Relaxed structures from a DFT study of the aqueous equilibrium [Si(C2O4)(OH)4]²⁻ + C2H2O4 ⇌ [Si(C2O4)2(OH)2]²⁻ + 2 H2O; ligand, in any protonation state: oxalate

They can include metastable forms and fragments. Learned potentials proposed many of the starting structures.

A dissolved species (4 C, 2 H, 10 O and 1 Si atoms, charge -2, singlet), relaxed in B3LYP-D4 in a continuum of water:
17
pbc="F F F"
Si -0.235 0.582 -0.324
O 1.119 1.367 0.634
C 2.287 0.815 0.56
O 3.308 1.21 1.103
C 2.247 -0.455 -0.33
O 1.059 -0.657 -0.797
O 3.233 -1.148 -0.537
O -1.438 -0.562 -1.102
C -1.918 -1.514 -0.368
O -2.729 -2.357 -0.722
C -1.334 -1.461 1.068
O -0.512 -0.473 1.199
O -1.644 -2.265 1.936
O 0.075 1.395 -1.784
O -1.389 1.717 0.209
H -0.431 2.215 -1.861
H -1.7 1.59 1.114

A dissolved species (4 C, 2 H, 10 O and 1 Si atoms, charge -2, singlet), relaxed in B3LYP-D4 in a continuum of water:
17
pbc="F F F"
Si -0.087 -0.344 0.523
O -3.514 0.746 -0.882
C -2.365 0.63 -0.485
O -1.811 -0.462 -0.062
C -1.372 1.821 -0.428
O -0.226 1.448 0.035
O -1.677 2.95 -0.787
O 1.692 -0.016 0.774
C 2.468 -0.147 -0.255
O 3.681 -0.001 -0.264
C 1.657 -0.525 -1.523
O 0.4 -0.634 -1.255
O 2.184 -0.688 -2.615
O -0.468 0.122 2.12
O 0.005 -2.03 0.774
H -0.835 -0.59 2.66
H 0.268 -2.281 1.67

A dissolved species with 12 outer waters (4 C, 26 H, 22 O and 1 Si atoms, charge -2, singlet), relaxed in B3LYP-D4 in a continuum of water:
53
pbc="F F F"
Si -0.549 0.705 -0.15
O 0.962 1.589 0.292
C 2.093 1.06 -0.056
O 3.198 1.517 0.182
C 1.857 -0.268 -0.815
O 0.601 -0.52 -0.937
O 2.772 -0.972 -1.232
O -1.878 -0.472 -0.462
C -2.049 -1.443 0.377
O -2.838 -2.366 0.239
C -1.098 -1.307 1.588
O -0.288 -0.316 1.424
O -1.145 -2.063 2.55
O -0.749 1.419 -1.694
O -1.527 1.803 0.71
H -1.327 2.207 -1.695
H -1.102 2.216 1.505
O -2.631 -2.646 -2.701
H -2.847 -2.546 -1.755
H -2.323 -1.754 -2.994
O 1.983 -0.281 3.124
H 1.264 -0.294 2.46
H 1.552 -0.696 3.904
O -2.515 3.602 -1.056
H -3.432 3.37 -1.269
H -2.286 3.043 -0.274
O -1.633 -0.263 -3.673
H -1.332 0.352 -2.958
H -2.285 0.243 -4.179
O -0.378 -4.182 -2.937
H -1.191 -3.621 -2.84
H -0.224 -4.228 -3.892
O 1.464 1.989 -3.238
H 0.668 1.779 -2.693
H 1.819 1.124 -3.489
O -0.414 2.915 2.93
H 0.569 2.796 2.964
H -0.554 3.872 2.967
O 0.306 -1.626 4.91
H -0.251 -1.77 4.112
H -0.215 -1.034 5.473
O -3.831 0.816 1.853
H -3.014 1.185 1.442
H -3.84 1.185 2.748
O 2.302 2.43 3.078
H 2.232 1.446 3.18
H 2.686 2.536 2.191
O 2.033 -3.72 -1.615
H 2.229 -2.764 -1.556
H 1.165 -3.785 -2.071
O 5.54 -0.462 -1.157
H 4.567 -0.59 -1.153
H 5.881 -1.215 -1.661
